Relaxed structures: AgAl3As2Te2

In AgAl3As2Te2, a fraction x of the As atoms was replaced by P. Every composition used one cell of 16 atoms with 4 of these sites, and the atoms and the lattice relaxed.

AgAl3As2Te2 (P-4m2), relaxed in HSE06:
{"group": "P-4m2", "cell": {"a": 4.139, "c": 12.443}, "sites": [["Ag", "1a", 0, 0, 0], ["Al", "1d", 0, 0, 0.5], ["Al", "2f", 0.5, 0.5, 0.2781], ["As", "2g", 0, 0.5, 0.611], ["Te", "2g", 0, 0.5, 0.1497]]}

AgAl3As2Te2 (P-4m2), relaxed in PBEsol:
{"group": "P-4m2", "cell": {"a": 4.134, "c": 12.265}, "sites": [["Ag", "1a", 0, 0, 0], ["Al", "1d", 0, 0, 0.5], ["Al", "2f", 0.5, 0.5, 0.2757], ["As", "2g", 0, 0.5, 0.6123], ["Te", "2g", 0, 0.5, 0.1446]]}

Ag2Al6As3PTe4 (Fmm2), relaxed in PBEsol:
{"group": "Fmm2", "cell": {"a": 8.221, "b": 8.223, "c": 24.457}, "sites": [["Ag", "8c", 0, 0.2458, 0.2494], ["Al", "8c", 0, 0.2448, 0.5016], ["Al", "8d", 0.2443, 0, 0.6105], ["Al", "8d", 0.2471, 0, 0.8885], ["As", "4a", 0, 0, 0.0561], ["As", "8b", 0.25, 0.25, 0.445], ["P", "4a", 0, 0, 0.556], ["Te", "4a", 0, 0, 0.3237], ["Te", "4a", 0, 0, 0.8212], ["Te", "8b", 0.25, 0.25, 0.1764]]}

Ag2Al6As3PTe4 (Fmm2), relaxed in r2SCAN:
{"group": "Fmm2", "cell": {"a": 8.231, "b": 8.232, "c": 24.778}, "sites": [["Ag", "8c", 0, 0.2459, 0.2495], ["Al", "8c", 0, 0.2451, 0.5015], ["Al", "8d", 0.2445, 0, 0.6094], ["Al", "8d", 0.2475, 0, 0.8896], ["As", "4a", 0, 0, 0.0555], ["As", "8b", 0.25, 0.25, 0.4455], ["P", "4a", 0, 0, 0.5554], ["Te", "4a", 0, 0, 0.3256], ["Te", "4a", 0, 0, 0.8235], ["Te", "8b", 0.25, 0.25, 0.1745]]}

AgAl3AsPTe2 (I212121), relaxed in PBEsol:
{"group": "I2_12_12_1", "cell": {"a": 5.781, "b": 5.783, "c": 24.386}, "sites": [["Ag", "4a", 0.2415, 0, 0.75], ["Al", "4b", 0.25, 0.0101, 0.5], ["Al", "8d", 0.2413, 0.4972, 0.3902], ["As", "4c", 0, 0.25, 0.945], ["P", "4c", 0, 0.25, 0.4452], ["Te", "4c", 0, 0.25, 0.1775], ["Te", "4c", 0, 0.25, 0.675]]}

AgAl3AsPTe2 (I212121), relaxed in r2SCAN:
{"group": "I2_12_12_1", "cell": {"a": 5.789, "b": 5.79, "c": 24.706}, "sites": [["Ag", "4a", 0.2419, 0.5, 0.25], ["Al", "4b", 0.25, 0.4904, 0.5], ["Al", "8d", 0.242, 0.003, 0.6088], ["As", "4c", 0, 0.25, 0.0545], ["P", "4c", 0, 0.25, 0.5543], ["Te", "4c", 0, 0.25, 0.3267], ["Te", "4c", 0, 0.25, 0.8247]]}

Ag2Al6AsP3Te4 (Fmm2), relaxed in PBEsol:
{"group": "Fmm2", "cell": {"a": 8.131, "b": 8.134, "c": 24.319}, "sites": [["Ag", "8d", 0.2456, 0, 0.2495], ["Al", "8c", 0, 0.2441, 0.8909], ["Al", "8c", 0, 0.2471, 0.6081], ["Al", "8d", 0.2451, 0, 0.0016], ["As", "4a", 0, 0, 0.4461], ["P", "4a", 0, 0, 0.9464], ["P", "8b", 0.25, 0.25, 0.0548], ["Te", "4a", 0, 0, 0.1738], ["Te", "4a", 0, 0, 0.6763], ["Te", "8b", 0.25, 0.25, 0.3239]]}

Ag2Al6AsP3Te4 (Fmm2), relaxed in r2SCAN:
{"group": "Fmm2", "cell": {"a": 8.143, "b": 8.146, "c": 24.641}, "sites": [["Ag", "8d", 0.2458, 0, 0.2495], ["Al", "8c", 0, 0.2444, 0.8919], ["Al", "8c", 0, 0.2475, 0.6072], ["Al", "8d", 0.2453, 0, 0.0014], ["As", "4a", 0, 0, 0.4465], ["P", "4a", 0, 0, 0.9468], ["P", "8b", 0.25, 0.25, 0.0543], ["Te", "4a", 0, 0, 0.1721], ["Te", "4a", 0, 0, 0.6742], ["Te", "8b", 0.25, 0.25, 0.3258]]}

AgAl3P2Te2 (P-4m2), relaxed in HSE06:
{"group": "P-4m2", "cell": {"a": 4.049, "c": 12.302}, "sites": [["Ag", "1a", 0, 0, 0], ["Al", "1d", 0, 0, 0.5], ["Al", "2f", 0.5, 0.5, 0.2873], ["P", "2g", 0, 0.5, 0.6063], ["Te", "2g", 0, 0.5, 0.1551]]}

AgAl3P2Te2 (P-4m2), relaxed in PBEsol:
{"group": "P-4m2", "cell": {"a": 4.045, "c": 12.127}, "sites": [["Ag", "1a", 0, 0, 0], ["Al", "1d", 0, 0, 0.5], ["Al", "2f", 0.5, 0.5, 0.2851], ["P", "2g", 0, 0.5, 0.6074], ["Te", "2g", 0, 0.5, 0.1502]]}
